Relaxed structures: Pnma SnS(100) on P63mc CdS(10-10)

3 cells of SnS(100) on 2 of CdS(10-10), with [010] along [1-210]; the film is strained by +4.7% and +1.8% in the plane and −2.2% along its normal. The learned potential PET-MAD placed the film on the substrate, for up to three pairs of terminations. DFT then relaxed up to 6 Å on each side of the interface, with the rest of the substrate held and the rest of the film rigid, and the same atoms of each slab alone.

The interface (24 Cd, 48 S and 24 Sn atoms), relaxed in r2SCAN+rVV10:
96
Lattice="4.1492 0 0 0 13.5215 0 0 0 56" pbc="T T F"
S 2.075 4.019 7.371
S 2.075 10.78 7.371
Cd 2.078 6.305 8.123
Cd 2.078 13.066 8.123
Cd 0 3.365 8.611
Cd 0 10.125 8.611
S 0.002 0.775 8.759
S 0.002 7.536 8.759
S 0 4.176 11.076
S 0 10.937 11.076
Cd 0 6.713 11.179
Cd 0 13.474 11.179
S 2.075 0.842 12.303
Cd 2.075 3.383 12.303
S 2.075 7.603 12.303
Cd 2.075 10.144 12.303
Cd 2.075 0.003 14.698
S 2.075 4.223 14.698
Cd 2.075 6.764 14.698
S 2.075 10.984 14.698
S 0 0.842 15.896
Cd 0 3.383 15.896
S 0 7.603 15.896
Cd 0 10.144 15.896
Cd 0 0.003 18.292
S 0 4.223 18.292
Cd 0 6.764 18.292
S 0 10.984 18.292
S 2.075 0.842 19.489
Cd 2.075 3.383 19.489
S 2.075 7.603 19.489
Cd 2.075 10.144 19.489
Cd 2.075 0.003 21.885
S 2.075 4.223 21.885
Cd 2.075 6.764 21.885
S 2.075 10.984 21.885
S 0 0.897 22.999
Cd 0 3.436 23.106
S 0 7.578 23.062
Cd 0 10.114 23.077
Cd 0.01 13.517 25.345
S 0.009 4.234 25.544
Cd 0.007 6.815 25.493
S 0.006 10.983 25.465
Cd 2.084 3.148 26.531
S 2.082 7.748 26.548
S 2.084 0.668 26.565
Cd 2.08 10.271 26.721
Sn 2.088 12.409 28.881
Sn 2.091 7.487 29.305
S 0.014 0.415 29.399
Sn 2.093 3.501 29.429
S 0.018 9.251 29.362
S 0.018 5.049 29.806
S 2.091 11.704 31.446
S 2.091 2.479 31.71
Sn 0.016 10.007 31.851
Sn 0.016 0.746 31.988
S 2.092 7.286 32.117
Sn 0.018 5.679 32.468
Sn 2.095 4.291 34.76
Sn 2.095 8.798 34.76
Sn 2.095 13.306 34.76
S 0.015 2.634 35.106
S 0.015 7.141 35.106
S 0.015 11.649 35.106
S 2.091 0.382 37.322
S 2.091 4.889 37.322
S 2.091 9.397 37.322
Sn 0.017 2.041 37.668
Sn 0.017 6.548 37.668
Sn 0.017 11.055 37.668
Sn 2.089 3.242 40.219
Sn 2.089 7.75 40.219
Sn 2.089 12.257 40.219
S 0.018 0.391 40.571
S 0.018 4.898 40.571
S 0.018 9.405 40.571
S 2.092 2.641 42.776
S 2.092 7.149 42.776
S 2.092 11.656 42.776
Sn 0.017 0.986 43.13
Sn 0.017 5.493 43.13
Sn 0.017 10 43.13
Sn 2.089 4.347 45.742
Sn 2.089 8.854 45.742
Sn 2.089 13.361 45.742
S 0.013 2.667 46.07
S 0.013 7.174 46.07
S 0.013 11.682 46.07
S 2.091 0.422 48.269
S 2.091 4.929 48.269
S 2.091 9.436 48.269
Sn 0.014 2.117 48.597
Sn 0.014 6.625 48.597
Sn 0.014 11.132 48.597

The strained slab of Pnma SnS(100) alone (24 S and 24 Sn atoms), relaxed in r2SCAN+rVV10:
48
Lattice="4.1492 0 0 0 13.5215 0 0 0 33.6" pbc="T T F"
Sn 2.096 3.155 7.158
Sn 2.097 7.662 7.159
Sn 2.098 12.17 7.161
S 0.023 0.335 7.492
S 0.021 4.841 7.49
S 0.022 9.345 7.492
S 2.096 2.592 9.677
S 2.096 7.1 9.677
S 2.096 11.606 9.68
Sn 0.022 0.909 10.025
Sn 0.022 5.415 10.024
Sn 0.022 9.922 10.024
Sn 2.102 4.263 12.617
Sn 2.102 8.77 12.617
Sn 2.102 13.277 12.617
S 0.022 2.606 12.964
S 0.022 7.113 12.964
S 0.022 11.62 12.964
S 2.097 0.354 15.179
S 2.097 4.861 15.179
S 2.097 9.368 15.179
Sn 0.024 2.012 15.525
Sn 0.024 6.519 15.525
Sn 0.024 11.027 15.525
Sn 2.095 3.214 18.077
Sn 2.095 7.721 18.077
Sn 2.095 12.228 18.077
S 0.025 0.362 18.428
S 0.025 4.87 18.428
S 0.025 9.377 18.428
S 2.098 2.613 20.634
S 2.098 7.12 20.634
S 2.098 11.627 20.634
Sn 0.023 0.958 20.988
Sn 0.023 5.465 20.988
Sn 0.023 9.972 20.988
Sn 2.096 4.318 23.6
Sn 2.096 8.825 23.6
Sn 2.096 13.333 23.6
S 0.019 2.639 23.927
S 0.019 7.146 23.927
S 0.019 11.653 23.927
S 2.098 0.393 26.126
S 2.098 4.9 26.126
S 2.098 9.407 26.126
Sn 0.021 2.089 26.454
Sn 0.021 6.596 26.454
Sn 0.021 11.103 26.454
